Relaxed point defects in AgZn2InTe4 (I-4)

Each is one defect in a periodic cell, named by the atoms that it adds and removes. Nearby atoms may have rearranged, and its site needn't be the most stable one. Unless it was free, the lattice is the bulk crystal's, which may come from another functional.

One Te vacancy (Ag6In6Te23Zn12, charge +2), relaxed in r2SCAN+rVV10:
47
Lattice="3.1333 -9.4 -6.2353 3.1333 9.4 -6.2353 9.4 -3.1333 6.2353" pbc="T T T"
Zn 6.22 -3.15 -9.397
Te 7.766 -1.665 -7.827
Te 4.76 1.603 -7.832
Te 4.838 -4.669 -7.75
Zn 5.922 -0.347 -6.65
Zn 6.234 -6.281 -6.212
Ag 9.381 -3.239 -6.236
Ag 3.199 -3.069 -6.207
Te 10.933 -1.48 -4.776
Te 4.634 4.833 -4.802
Te 4.658 -7.742 -4.729
Te 7.861 -4.885 -4.685
Te 14.119 -4.822 -4.733
Te 4.745 -1.396 -4.636
In 6.266 -9.387 -3.161
Zn 3.15 -6.293 -3.165
In 12.487 -3.195 -3.164
Zn 3.095 0.053 -3.151
Zn 9.419 -6.291 -3.073
In 6.309 -3.184 -3.125
Zn 9.833 -0.363 -2.76
In 5.918 3.603 -2.722
Te 4.526 -4.713 -1.552
Te 10.853 -10.978 -1.513
Te 7.966 -7.883 -1.529
Te 10.838 -4.723 -1.496
Te 1.718 -1.517 -1.541
Te 7.925 -1.547 -1.499
Te 4.583 1.533 -1.506
Te 10.884 1.618 -1.531
Te 8.07 4.741 -1.518
Ag 6.551 -5.965 -0.336
Zn 9.444 -9.393 0.021
Zn 9.367 -3.157 0.024
Zn 3.149 -3.09 -0.019
Ag 6.278 0.024 0.05
Ag 12.472 -0.045 -0.013
Zn 9.384 3.077 0.075
Te 11.032 -7.944 1.501
Te 4.716 -1.683 1.511
Te 10.946 -1.684 1.525
Te 7.814 -4.584 1.587
Te 7.817 1.671 1.573
In 9.485 -6.258 3.091
Zn 6.293 -3.048 3.086
In 9.416 0.001 3.157
Ag 9.396 -3.152 6.207

One Te vacancy (Ag6In6Te23Zn12, charge -2), loosely relaxed in r2SCAN+rVV10:
47
Lattice="3.1333 -9.4 -6.2353 3.1333 9.4 -6.2353 9.4 -3.1333 6.2353" pbc="T T T"
Zn 6.31 -3.234 -9.35
Te 4.533 1.781 -8.059
Te 7.709 -1.505 -7.84
Te 4.825 -4.648 -7.698
Zn 5.969 0.108 -6.79
Zn 6.457 -6.225 -6.275
Ag 9.296 -3.18 -6.25
Ag 3.332 -2.84 -6.181
Zn 6.241 6.031 -6.212
Ag 3.127 3.228 -6.088
Ag 8.901 2.475 -5.426
Te 4.762 -7.68 -4.776
Te 10.888 -1.355 -4.841
Te 4.894 -1.04 -4.8
Te 14.164 -4.841 -4.712
Te 7.785 -4.754 -4.599
Te 4.804 4.681 -4.508
In 6.879 2.627 -3.524
In 12.395 -3.186 -3.268
In 6.353 -9.385 -3.19
Zn 3.205 -6.219 -3.168
Zn 3.236 0.155 -3.184
Zn 9.271 -6.251 -3.084
Zn 9.388 6.215 -3.107
In 5.762 -3.215 -2.896
Zn 9.802 -0.143 -2.815
Te 1.89 -1.561 -1.57
Te 7.972 -1.486 -1.645
Te 4.723 1.648 -1.639
Te 7.864 4.719 -1.587
Te 10.877 -10.99 -1.534
Te 10.799 -4.71 -1.536
Te 10.947 1.726 -1.482
Te 7.803 -7.758 -1.366
Te 4.451 -5.33 -1.064
Zn 9.285 -3.084 -0.069
Ag 6.281 0.014 -0.051
Zn 9.478 -9.318 -0.034
Ag 0.1 -0.051 -0.042
Zn 9.303 3.26 0.001
Te 11.129 -7.815 1.45
Te 7.722 -4.688 1.456
Te 4.758 -1.737 1.461
Te 10.913 -1.686 1.526
Te 7.764 1.732 1.567
In 9.511 -6.146 3.062
In 9.406 0.062 3.126

One Te vacancy (Ag6In6Te23Zn12, charge +1, atomic moments summing to 0.5 μB), relaxed in r2SCAN+rVV10:
47
Lattice="3.1333 -9.4 -6.2353 3.1333 9.4 -6.2353 9.4 -3.1333 6.2353" pbc="T T T"
Zn 6.279 -3.192 -9.363
Te 7.753 -1.62 -7.8
Te 4.735 1.641 -7.817
Te 4.814 -4.661 -7.743
Zn 5.907 -0.301 -6.623
Zn 6.28 -6.27 -6.275
Ag 9.354 -3.195 -6.197
Ag 3.185 -3.051 -6.203
Ag 15.642 -3.136 -6.236
Zn 6.204 6.298 -6.192
Te 10.937 -1.459 -4.761
Te 4.685 -7.714 -4.744
Te 7.846 -4.872 -4.675
Te 14.141 -4.846 -4.699
Te 4.701 4.789 -4.694
Te 4.726 -1.379 -4.619
In 6.467 2.977 -3.327
In 6.271 -9.39 -3.171
Zn 3.156 -6.286 -3.162
In 12.506 -3.186 -3.163
Zn 9.418 -6.296 -3.085
In 6.29 -3.178 -3.108
Zn 3.112 0.086 -3.062
Zn 9.367 6.278 -3.053
Zn 9.786 -0.336 -2.766
Te 4.628 1.605 -1.575
Te 10.844 -10.969 -1.517
Te 7.95 -7.863 -1.519
Te 4.498 -4.69 -1.53
Te 10.83 -4.709 -1.503
Te 1.689 -1.519 -1.526
Te 7.904 -1.534 -1.476
Te 10.843 1.629 -1.515
Te 7.91 4.714 -1.54
Ag 6.51 -5.963 -0.295
Zn 9.446 -9.38 0.017
Zn 9.372 -3.141 0.041
Ag 12.485 0.045 0.04
Ag 6.2 0.054 0.039
Zn 9.338 3.194 0.029
Te 11.02 -7.927 1.514
Te 4.726 -1.707 1.535
Te 10.966 -1.677 1.538
Te 7.814 1.689 1.543
Te 7.807 -4.571 1.606
In 9.454 -6.262 3.115
In 9.402 0.017 3.138

One Te vacancy (Ag6In6Te23Zn12, charge -1, atomic moments summing to 0.6 μB), loosely relaxed in r2SCAN+rVV10:
47
Lattice="3.1333 -9.4 -6.2353 3.1333 9.4 -6.2353 9.4 -3.1333 6.2353" pbc="T T T"
Zn 6.31 -3.24 -9.4
Te 4.724 1.689 -7.892
Te 7.743 -1.59 -7.819
Te 4.837 -4.673 -7.741
Zn 5.961 -0.175 -6.633
Zn 6.444 -6.299 -6.382
Ag 9.381 -3.195 -6.252
Ag 15.652 -3.105 -6.219
Ag 3.201 -3.048 -6.206
Zn 6.215 6.24 -6.216
Ag 3.147 3.212 -6.14
Ag 8.928 2.842 -5.699
Te 4.763 -7.679 -4.783
Te 10.917 -1.427 -4.753
Te 7.906 -4.89 -4.702
Te 14.131 -4.848 -4.704
Te 4.716 -1.266 -4.71
Te 4.808 4.751 -4.621
In 6.903 2.724 -3.744
Zn 3.219 -6.249 -3.17
In 12.478 -3.188 -3.16
In 6.303 -9.357 -3.142
In 6.201 -3.217 -3.104
Zn 3.188 0.148 -3.07
Zn 9.375 6.25 -3.065
Zn 9.298 -6.303 -3.007
Zn 9.785 -0.242 -2.764
Te 4.791 1.703 -1.771
Te 7.861 4.67 -1.645
Te 10.828 -10.943 -1.524
Te 10.8 -4.717 -1.498
Te 1.758 -1.472 -1.522
Te 7.941 -1.487 -1.505
Te 10.879 1.667 -1.473
Te 4.554 -4.889 -1.356
Te 7.759 -7.743 -1.334
Zn 9.406 -9.324 -0.01
Zn 9.334 -3.121 0.028
Ag 6.167 0.116 -0.032
Zn 9.273 3.238 -0.002
Te 11.018 -7.902 1.534
Te 7.721 -4.638 1.504
Te 4.735 -1.665 1.522
Te 10.972 -1.688 1.526
Te 7.75 1.734 1.587
In 9.451 -6.168 3.125
In 9.401 0.036 3.093

One In vacancy (Ag6In5Te24Zn12, charge -3), relaxed in r2SCAN+rVV10:
47
Lattice="3.1333 -9.4 -6.2353 3.1333 9.4 -6.2353 9.4 -3.1333 6.2353" pbc="T T T"
Ag 6.262 0.003 -12.459
Zn 6.379 -3.212 -9.474
In 9.414 -0.044 -9.342
Zn 6.262 3.121 -9.297
Te 4.844 -4.671 -7.771
Te 7.712 -1.607 -7.763
Te 4.82 1.571 -7.701
Zn 6.322 -6.404 -6.331
Ag 9.518 -3.23 -6.349
Ag 3.147 -3.124 -6.236
Zn 12.528 -0.017 -6.241
Zn 6.427 0.043 -6.141
Ag 9.314 3.018 -6.127
Ag 3.202 3.266 -6.136
Zn 6.12 6.215 -6.136
Te 4.688 -7.708 -4.673
Te 7.834 -4.821 -4.745
Te 14.116 -4.85 -4.706
Te 10.936 -1.473 -4.718
Te 4.685 -1.428 -4.696
Te 7.676 1.565 -4.509
Te 4.87 4.685 -4.518
Zn 9.407 -6.274 -3.173
Zn 9.323 0.076 -3.235
In 6.25 -3.153 -3.116
In 12.578 -3.118 -3.127
In 12.503 3.133 -3.084
Zn 3.217 0.088 -3.008
Zn 9.29 6.184 -3.023
Te 4.706 1.735 -1.722
Te 7.813 4.524 -1.747
Te 10.845 -10.979 -1.564
Te 10.84 -4.705 -1.552
Te 7.95 -7.795 -1.53
Te 4.573 -4.71 -1.482
Te 1.694 -1.541 -1.543
Te 7.939 -1.537 -1.541
Te 10.83 1.521 -1.524
Ag 6.137 0.083 -0.095
Zn 9.337 3.268 -0.122
Zn 9.373 -3.119 0.004
Te 10.98 -7.959 1.545
Te 7.798 -4.584 1.532
Te 4.732 -1.689 1.508
Te 10.997 -1.688 1.523
Te 7.827 1.686 1.473
In 9.42 0.032 3.099

One interstitial Te atom (Ag6In6Te25Zn12, charge -2), loosely relaxed in r2SCAN+rVV10:
49
Lattice="3.1333 -9.4 -6.2353 3.1333 9.4 -6.2353 9.4 -3.1333 6.2353" pbc="T T T"
Ag 6.326 -0.093 -12.351
Zn 6.303 -3.221 -9.298
In 9.423 0 -9.32
Te 4.966 1.588 -7.909
Te 5.083 -4.856 -7.757
Te 7.742 -1.603 -7.76
Ag 3.37 -3.211 -6.364
Ag 3.326 3.156 -6.386
Ag 9.441 -3.182 -6.261
Zn 6.29 0.004 -6.258
Zn 6.507 -6.263 -6.172
Zn 12.497 -0.162 -6.237
Ag 9.351 3.229 -6.178
Te 4.805 -7.721 -4.757
Te 4.678 -1.417 -4.731
Te 7.859 1.446 -4.699
Te 4.737 4.84 -4.741
Te 14.129 -4.914 -4.643
Te 7.994 -4.843 -4.575
Te 10.901 -1.465 -4.636
Zn 3.229 -6.229 -3.259
In 6.304 -3.117 -3.266
In 12.54 3.052 -3.189
In 12.57 -3.14 -3.134
Zn 3.118 -0.071 -3.082
Zn 9.372 0 -3.057
In 6.264 3.132 -3.111
Zn 9.595 -6.452 -2.905
In 11.583 -8.372 -2.213
Te 8.005 4.853 -1.739
Te 4.612 -4.683 -1.609
Te 7.967 -1.64 -1.573
Te 4.578 1.487 -1.611
Te 10.962 -4.718 -1.505
Te 1.664 -1.603 -1.544
Te 10.855 1.567 -1.52
Te 10.851 -11.151 -1.414
Te 7.884 -7.839 -1.413
Ag 6.266 -0.101 -0.092
Zn 9.4 3.298 -0.117
Zn 3.18 -3.134 -0.044
Zn 9.551 -3.097 -0.023
Te 7.239 2.311 0.939
Te 11.016 -7.967 1.399
Te 11.328 -1.841 1.361
Te 9.266 0.244 1.409
Te 7.92 -4.53 1.469
Te 4.727 -1.642 1.499
Zn 6.391 -3.029 3.004

One interstitial Te atom (Ag6In6Te25Zn12, charge -1, atomic moments summing to 0.6 μB), loosely relaxed in r2SCAN+rVV10:
49
Lattice="3.1333 -9.4 -6.2353 3.1333 9.4 -6.2353 9.4 -3.1333 6.2353" pbc="T T T"
Ag 6.32 -0.036 -12.386
Zn 6.308 -3.145 -9.332
In 9.432 0.011 -9.303
Te 4.964 1.576 -7.892
Te 5.11 -4.823 -7.768
Te 7.749 -1.59 -7.745
Ag 3.287 -3.314 -6.384
Ag 3.331 3.182 -6.401
Ag 9.446 -3.185 -6.266
Zn 6.478 -6.318 -6.16
Zn 6.271 -0.01 -6.233
Zn 12.47 -0.121 -6.132
Te 4.644 -1.476 -4.765
Te 4.785 -7.715 -4.726
Te 14.127 -4.875 -4.683
Te 7.86 1.452 -4.712
Te 4.722 4.853 -4.737
Te 7.948 -4.823 -4.614
Te 10.876 -1.476 -4.611
Zn 3.237 -6.224 -3.197
In 6.275 -3.117 -3.248
In 12.573 -3.137 -3.127
Zn 3.146 -0.089 -3.082
Zn 9.361 0.024 -3.056
In 6.29 3.165 -3.136
Zn 9.478 -6.353 -2.975
In 11.757 -8.464 -2.302
Te 8.025 4.851 -1.707
Te 4.623 -4.679 -1.571
Te 7.968 -1.645 -1.587
Te 4.59 1.517 -1.641
Te 10.953 -4.777 -1.54
Te 1.671 -1.576 -1.526
Te 10.87 1.588 -1.543
Te 10.83 -11.042 -1.381
Te 7.947 -7.833 -1.42
Zn 9.534 -3.152 -0.053
Ag 6.232 -0.119 -0.136
Zn 9.4 3.261 -0.1
Ag 6.263 -6.189 0.048
Zn 3.172 -3.131 -0.03
Te 7.27 2.218 1.004
Te 11.392 -1.927 1.277
Te 9.328 0.103 1.4
Te 11.001 -7.964 1.484
Te 7.893 -4.496 1.491
Te 4.718 -1.63 1.504
Zn 6.373 -2.979 3.033
In 9.403 -6.271 3.061

One interstitial Ag atom (Ag7In6Te24Zn12, charge +1), relaxed in r2SCAN+rVV10:
49
Lattice="3.1333 -9.4 -6.2353 3.1333 9.4 -6.2353 9.4 -3.1333 6.2353" pbc="T T T"
Zn 6.275 -3.138 -9.361
Zn 6.233 3.118 -9.376
In 9.31 -0.015 -9.35
Te 4.812 1.587 -7.773
Te 4.846 -4.654 -7.736
Te 7.689 -1.604 -7.74
Zn 6.152 6.154 -6.377
Zn 6.301 -6.257 -6.249
Ag 3.14 -3.112 -6.227
Ag 9.387 -3.135 -6.212
Zn 6.242 0.004 -6.246
Zn 12.516 -0.012 -6.205
Ag 3.135 3.121 -6.226
Ag 9.301 3.22 -6.13
Ag 3.236 9.308 -6.13
Te 4.691 -7.677 -4.722
Te 7.855 -4.822 -4.69
Te 14.107 -4.826 -4.69
Te 10.933 -1.456 -4.699
Te 4.689 -1.442 -4.704
Te 7.843 1.415 -4.706
Te 4.672 4.8 -4.698
Ag 9.402 -9.41 -3.266
Zn 9.408 -6.232 -3.107
In 6.282 -3.11 -3.114
In 12.52 -3.131 -3.107
Zn 3.169 0.012 -3.122
Zn 9.387 -0.017 -3.113
In 6.277 3.112 -3.122
Zn 9.388 6.257 -3.13
Te 4.579 -4.739 -1.588
Te 1.675 -1.546 -1.586
Te 10.876 1.527 -1.564
Te 10.91 -11.029 -1.471
Te 7.882 -7.774 -1.476
Te 10.842 -4.707 -1.507
Te 7.927 -1.515 -1.499
Te 4.604 1.54 -1.509
Te 7.929 4.749 -1.544
Zn 9.508 3.221 -0.154
Zn 9.39 -3.107 -0.018
Ag 6.263 0.016 0.109
Te 10.988 -7.954 1.498
Te 7.821 -4.549 1.522
Te 4.589 -1.78 1.482
Te 10.996 -1.701 1.527
Te 7.937 1.794 1.51
In 9.395 -6.276 3.074
In 9.495 0.014 3.129

One interstitial In atom (Ag6In7Te24Zn12, charge +3), relaxed in r2SCAN+rVV10:
49
Lattice="3.1333 -9.4 -6.2353 3.1333 9.4 -6.2353 9.4 -3.1333 6.2353" pbc="T T T"
Zn 6.28 -3.123 -9.396
In 9.074 -0.004 -9.363
Zn 6.206 3.124 -9.387
Te 4.822 1.602 -7.773
Te 4.912 -4.606 -7.695
Te 7.63 -1.634 -7.702
Zn 6.093 6.093 -6.498
Zn 6.348 -6.259 -6.261
Ag 3.173 -3.118 -6.205
Ag 9.372 -3.121 -6.209
Zn 6.204 0.01 -6.235
Ag 3.181 3.147 -6.207
Zn 12.494 -0.016 -6.09
Ag 9.254 3.241 -6.099
Ag 3.209 9.262 -6.098
Te 4.627 -7.631 -4.804
Te 7.854 -4.807 -4.687
Te 14.048 -4.837 -4.685
Te 10.903 -1.477 -4.675
Te 4.693 -1.446 -4.684
Te 7.862 1.379 -4.729
Te 4.719 4.825 -4.69
In 9.38 -9.392 -3.329
In 6.295 3.07 -3.16
Zn 9.355 6.078 -3.157
Zn 9.442 -6.065 -3.078
In 6.291 -3.087 -3.104
In 12.522 -3.102 -3.081
Zn 3.198 -0.013 -3.099
Zn 9.38 -0.013 -3.097
Te 4.597 -4.757 -1.623
Te 1.645 -1.529 -1.595
Te 10.895 1.497 -1.56
Te 10.873 -10.99 -1.548
Te 7.864 -7.822 -1.546
Te 7.932 -1.507 -1.469
Te 4.631 1.531 -1.501
Te 7.876 4.72 -1.524
Te 10.891 -4.683 -1.448
Zn 9.566 3.254 -0.254
Zn 9.412 -3.076 -0.012
Ag 6.269 0.015 0.12
Te 10.994 -7.932 1.491
Te 7.848 -4.572 1.477
Te 4.518 -1.783 1.536
Te 11.068 -1.721 1.511
Te 8.008 1.8 1.597
In 9.388 -6.29 3.074
In 9.708 0.007 3.158

Te in place of one Ag atom (Ag5In6Te25Zn12, charge +3), loosely relaxed in r2SCAN+rVV10:
48
Lattice="3.1333 -9.4 -6.2353 3.1333 9.4 -6.2353 9.4 -3.1333 6.2353" pbc="T T T"
Zn 6.385 -3.178 -9.325
In 9.466 -0.104 -9.26
Zn 6.157 3.181 -9.296
Te 4.81 -4.617 -7.77
Te 4.819 1.574 -7.751
Te 7.692 -1.585 -7.736
Zn 6.338 -6.194 -6.382
Ag 9.34 -3.179 -6.218
Zn 6.251 0.002 -6.207
Ag 9.395 3.136 -6.228
Zn 12.438 0.064 -6.114
Zn 6.367 6.162 -6.093
Te 7.807 -4.857 -4.678
Te 4.677 -1.453 -4.701
Te 10.883 -1.471 -4.723
Te 7.854 1.441 -4.731
Te 4.673 4.775 -4.714
Te 4.801 -7.6 -4.632
Te 13.983 -4.95 -4.635
Zn 3.202 0.066 -3.155
In 12.441 3.064 -3.168
Zn 9.362 6.178 -3.158
Zn 9.409 -6.26 -3.128
In 6.273 -3.108 -3.106
Zn 9.348 -0.015 -3.138
In 6.282 3.098 -3.139
In 12.447 -3.044 -3.048
Te 10.715 -10.803 -1.628
Te 1.849 -1.72 -1.597
Te 7.963 -7.801 -1.535
Te 4.58 -4.726 -1.549
Te 10.833 -4.729 -1.531
Te 7.947 -1.542 -1.522
Te 4.611 1.534 -1.522
Te 10.839 1.482 -1.543
Te 7.904 4.739 -1.545
Zn 9.331 3.078 -0.171
Ag 12.528 -6.224 0.004
Zn 9.388 -3.134 -0.038
Ag 6.318 0.031 0.005
Ag 12.524 -0.031 0.008
Te 10.997 -7.932 1.508
Te 7.824 -4.571 1.513
Te 4.773 -1.664 1.525
Te 10.987 -1.731 1.516
Te 7.85 1.726 1.528
In 9.519 0.062 3.029
Te 9.403 -3.138 6.225

Te in place of one Ag atom (Ag5In6Te25Zn12, charge +2, atomic moments summing to 0.6 μB), loosely relaxed in r2SCAN+rVV10:
48
Lattice="3.1333 -9.4 -6.2353 3.1333 9.4 -6.2353 9.4 -3.1333 6.2353" pbc="T T T"
Zn 6.254 3.131 -9.364
Zn 6.419 -3.171 -9.281
Te 4.842 -4.628 -7.746
Te 7.738 -1.547 -7.739
Te 4.847 1.612 -7.746
Zn 6.283 -6.254 -6.285
Ag 9.364 -3.166 -6.223
Ag 3.14 -3.092 -6.229
Zn 6.272 0.018 -6.218
Zn 12.412 0.115 -6.118
Zn 6.376 6.136 -6.123
Te 4.699 -7.705 -4.733
Te 7.823 -4.84 -4.695
Te 4.706 -1.442 -4.711
Te 10.894 -1.45 -4.708
Te 7.866 1.457 -4.709
Te 4.681 4.78 -4.703
Te 13.948 -4.98 -4.531
Zn 3.239 0.086 -3.167
In 6.288 -9.412 -3.11
Zn 9.409 -6.242 -3.129
In 6.29 -3.113 -3.102
Zn 9.377 0.011 -3.112
In 6.3 3.122 -3.112
In 12.525 3.078 -3.146
Zn 9.362 6.245 -3.138
In 12.462 -3.013 -3.018
Te 10.667 -10.726 -1.645
Te 4.612 -4.752 -1.555
Te 1.935 -1.731 -1.634
Te 7.935 -7.768 -1.547
Te 10.836 -4.712 -1.515
Te 7.966 -1.538 -1.517
Te 10.86 1.528 -1.526
Te 4.615 1.56 -1.513
Te 7.948 4.744 -1.521
Te 12.193 5.91 -0.365
Zn 9.33 3.066 -0.085
Ag 6.288 -6.239 0.041
Zn 9.38 -3.136 -0.001
Ag 6.276 -0.014 -0.008
Ag 12.518 -0.025 0.012
Te 11.014 -7.949 1.504
Te 4.731 -1.68 1.523
Te 10.984 -1.713 1.536
Te 7.795 1.681 1.526
Te 7.838 -4.562 1.575
In 9.51 0.087 3.056

Te in place of one In atom (Ag6In5Te25Zn12, charge +1), relaxed in r2SCAN+rVV10:
48
Lattice="3.1333 -9.4 -6.2353 3.1333 9.4 -6.2353 9.4 -3.1333 6.2353" pbc="T T T"
Zn 6.258 3.13 -9.355
Zn 6.231 -3.097 -9.323
Te 4.817 -4.684 -7.769
Te 7.735 -1.593 -7.775
Te 4.822 1.593 -7.756
Zn 6.244 -0.035 -6.278
Zn 6.229 -6.249 -6.212
Ag 3.135 -3.135 -6.238
Ag 9.384 -3.134 -6.204
Te 7.973 1.326 -4.783
Te 4.578 4.946 -4.813
Te 4.673 -7.716 -4.694
Te 7.851 -4.84 -4.707
Te 14.119 -4.801 -4.705
Te 4.693 -1.458 -4.713
Te 10.968 -1.459 -4.713
Zn 3.091 -0.044 -3.177
In 6.276 -9.384 -3.116
Zn 9.404 -6.266 -3.115
In 6.274 -3.148 -3.122
In 12.533 -3.14 -3.097
Zn 9.456 -0.064 -3.072
Te 6.267 3.112 -3.147
Te 10.843 -10.975 -1.519
Te 7.965 -7.814 -1.53
Te 4.583 -4.729 -1.536
Te 10.843 -4.728 -1.526
Te 7.95 -1.564 -1.529
Te 1.67 -1.529 -1.527
Te 10.837 1.566 -1.537
Te 8.023 4.794 -1.465
Te 4.485 1.433 -1.446
Zn 3.171 -3.101 -0.059
Ag 12.525 -12.513 0.009
Zn 9.404 -9.387 0.005
Ag 6.289 -6.258 -0.013
Zn 9.392 -3.152 -0.012
Ag 6.297 -0.019 0.024
Ag 12.501 -0.001 -0.017
Zn 9.421 3.106 0.047
Te 10.993 -7.956 1.529
Te 7.819 -4.585 1.535
Te 4.709 -1.684 1.527
Te 10.97 -1.693 1.51
Te 7.814 1.684 1.542
In 9.416 -6.271 3.111
Zn 6.308 -3.091 3.08
In 9.406 -0.012 3.118

Ag in place of one Te atom (Ag7In6Te23Zn12, charge -1), relaxed in r2SCAN+rVV10:
48
Lattice="3.1333 -9.4 -6.2353 3.1333 9.4 -6.2353 9.4 -3.1333 6.2353" pbc="T T T"
Zn 6.349 -3.294 -9.416
In 9.382 -0.074 -9.432
Te 7.633 -1.587 -7.873
Te 4.689 1.717 -7.887
Te 4.777 -4.652 -7.747
Zn 6.837 0.712 -6.728
Ag 8.75 2.586 -6.58
Zn 6.236 -6.246 -6.231
Ag 9.315 -3.03 -6.232
Zn 12.428 0.046 -6.247
Zn 6.137 6.134 -6.187
Ag 3.314 -2.882 -6.142
Ag 3.169 2.992 -5.938
Te 4.968 -1.131 -4.773
Te 4.638 -7.703 -4.726
Te 7.823 -4.785 -4.692
Te 14.119 -4.774 -4.599
Te 10.668 -1.18 -4.644
Ag 8.141 0.887 -4.585
Te 4.909 4.548 -4.516
Zn 3.03 -6.176 -3.239
In 6.217 -3.038 -3.168
In 12.382 -3.026 -3.167
Zn 9.398 -6.244 -3.127
Zn 3.229 -0.096 -3.076
In 12.47 3.104 -3.121
Zn 9.341 6.141 -3.129
In 6.791 2.609 -3.024
Zn 9.406 0.078 -2.555
Te 7.898 -7.812 -1.616
Te 4.508 -4.67 -1.629
Te 10.725 -11.019 -1.519
Te 10.828 -4.691 -1.504
Te 1.655 -1.602 -1.526
Te 4.539 1.582 -1.513
Te 7.903 4.743 -1.422
Te 7.879 -1.635 -1.34
Te 10.993 1.599 -1.233
Ag 12.491 6.254 -0.027
Zn 9.257 -3.329 0.149
Ag 6.171 0.05 0.058
Zn 9.403 3.253 0.093
Te 10.961 -7.828 1.387
Te 7.551 -4.877 1.463
Te 4.685 -1.783 1.49
Te 7.825 1.687 1.553
Te 10.873 -1.84 1.65
In 9.351 -0.03 3.195

Ag in place of one Te atom (Ag7In6Te23Zn12, charge -3), relaxed in r2SCAN+rVV10:
48
Lattice="3.1333 -9.4 -6.2353 3.1333 9.4 -6.2353 9.4 -3.1333 6.2353" pbc="T T T"
Zn 6.275 -3.137 -9.407
Zn 6.224 3.139 -9.289
Te 7.69 -1.535 -7.872
Te 4.711 1.582 -7.807
Te 4.798 -4.597 -7.714
Zn 7.046 0.852 -6.807
Ag 9.265 -3.054 -6.169
Ag 3.223 -2.886 -6.177
Zn 6.258 6.053 -6.213
Zn 6.23 -6.218 -6.133
Ag 8.795 2.195 -5.486
Te 11.018 -1.44 -4.76
Te 14.093 -4.862 -4.749
Te 4.87 -1.173 -4.65
Te 4.665 -7.738 -4.641
Te 7.748 -4.726 -4.577
Te 4.652 4.765 -4.626
Ag 7.128 0.346 -4.298
Zn 9.555 0.441 -3.576
In 6.575 2.882 -3.362
In 6.39 -9.486 -3.18
In 12.496 -3.172 -3.157
Zn 9.298 -6.257 -3.062
In 12.522 3.123 -3.081
Zn 9.398 6.154 -3.112
Zn 3.196 0.053 -3.024
In 6.061 -3.074 -2.819
Te 8.079 -1.368 -1.655
Te 10.902 -11.012 -1.584
Te 10.756 -4.671 -1.495
Te 1.77 -1.623 -1.519
Te 10.812 1.54 -1.497
Te 4.511 1.699 -1.469
Te 7.858 4.801 -1.481
Te 7.875 -7.816 -1.439
Te 4.67 -5.109 -1.243
Ag 6.262 0.05 -0.116
Zn 9.315 3.191 -0.05
Zn 9.474 -9.401 -0.047
Zn 9.186 -3.103 -0.001
Ag 0.051 -0.049 0
Ag 12.478 -0.027 0.081
Te 4.809 -1.776 1.426
Te 11.073 -7.881 1.515
Te 7.644 -4.824 1.463
Te 10.895 -1.758 1.582
Te 7.758 1.725 1.556
In 9.419 0.072 3.117

Ag in place of one Te atom (Ag7In6Te23Zn12, charge -2, atomic moments summing to 0.6 μB), loosely relaxed in r2SCAN+rVV10:
48
Lattice="3.1333 -9.4 -6.2353 3.1333 9.4 -6.2353 9.4 -3.1333 6.2353" pbc="T T T"
Zn 6.296 -3.202 -9.437
Zn 6.229 3.171 -9.302
Te 7.705 -1.589 -7.907
Te 4.75 1.608 -7.779
Te 4.793 -4.601 -7.732
Zn 7.05 0.73 -6.784
Ag 9.276 -3.042 -6.17
Ag 3.226 -2.892 -6.192
Zn 6.233 6.116 -6.197
Zn 6.181 -6.225 -6.144
Ag 8.76 2.231 -5.539
Te 10.991 -1.395 -4.759
Te 14.115 -4.845 -4.717
Te 4.646 -7.73 -4.634
Te 7.774 -4.763 -4.616
Te 4.881 -1.243 -4.601
Te 4.716 4.693 -4.635
Ag 7.113 0.381 -4.261
Zn 9.55 0.467 -3.525
In 6.376 -9.459 -3.168
In 12.517 -3.123 -3.154
In 6.587 2.849 -3.21
Zn 9.34 -6.273 -3.072
In 12.522 3.139 -3.114
Zn 9.392 6.165 -3.122
Zn 3.172 0.028 -3.018
In 6.162 -3.136 -2.911
Te 8.028 -1.414 -1.662
Te 10.884 -11.012 -1.585
Te 7.88 -7.789 -1.456
Te 10.785 -4.655 -1.511
Te 1.724 -1.612 -1.516
Te 10.828 1.577 -1.492
Te 7.875 4.816 -1.458
Te 4.473 1.665 -1.441
Te 4.659 -4.959 -1.312
Zn 9.466 -9.386 -0.068
Ag 6.252 0.032 -0.101
Zn 9.203 -3.133 0.002
Ag 0.031 -0.025 0
Zn 9.332 3.221 -0.018
Ag 12.46 -0.029 0.086
Te 7.614 -4.831 1.449
Te 11.06 -7.872 1.498
Te 4.783 -1.75 1.453
Te 7.779 1.708 1.534
Te 10.893 -1.774 1.574
In 9.416 0.051 3.12

Ag in place of one Zn atom (Ag7In6Te24Zn11, charge -1), relaxed in r2SCAN+rVV10:
48
Lattice="3.1333 -9.4 -6.2353 3.1333 9.4 -6.2353 9.4 -3.1333 6.2353" pbc="T T T"
Zn 6.272 -3.137 -9.364
Ag 6.256 3.117 -9.344
Te 4.829 -4.679 -7.765
Te 7.714 -1.579 -7.787
Te 4.754 1.522 -7.688
Zn 6.28 -6.298 -6.257
Ag 9.393 -3.121 -6.233
Zn 6.23 -0.041 -6.234
Ag 9.437 3.136 -6.194
Te 4.72 -7.765 -4.796
Te 7.832 -4.812 -4.718
Te 14.106 -4.822 -4.702
Te 4.691 -1.485 -4.674
Te 10.962 -1.447 -4.712
Te 7.852 1.421 -4.728
Te 4.698 4.831 -4.72
In 6.25 -9.387 -3.171
Zn 9.363 -6.273 -3.138
In 6.274 -3.151 -3.051
In 12.529 -3.136 -3.081
Zn 3.139 -0.019 -3.118
Zn 9.422 0.009 -3.132
In 6.29 3.129 -3.149
Zn 9.4 6.27 -3.109
Te 7.917 -7.816 -1.56
Te 10.798 -4.723 -1.55
Te 4.608 1.549 -1.566
Te 10.826 -10.982 -1.511
Te 4.637 -4.694 -1.458
Te 1.7 -1.572 -1.541
Te 7.985 -1.52 -1.529
Te 10.855 1.566 -1.542
Te 7.949 4.717 -1.528
Zn 9.372 -9.36 -0.018
Ag 12.526 -6.235 -0.028
Zn 3.18 -3.123 -0.004
Zn 9.393 -3.126 0.005
Ag 6.273 0.002 -0.001
Ag 12.508 0.008 0.026
Zn 9.403 3.129 -0.002
Ag 12.531 6.231 -0.028
Te 10.94 -7.911 1.452
Te 4.738 -1.685 1.542
Te 7.82 1.687 1.538
Te 7.823 -4.555 1.558
Te 10.971 -1.691 1.556
In 9.43 -6.277 3.077
In 9.391 -0.007 3.146
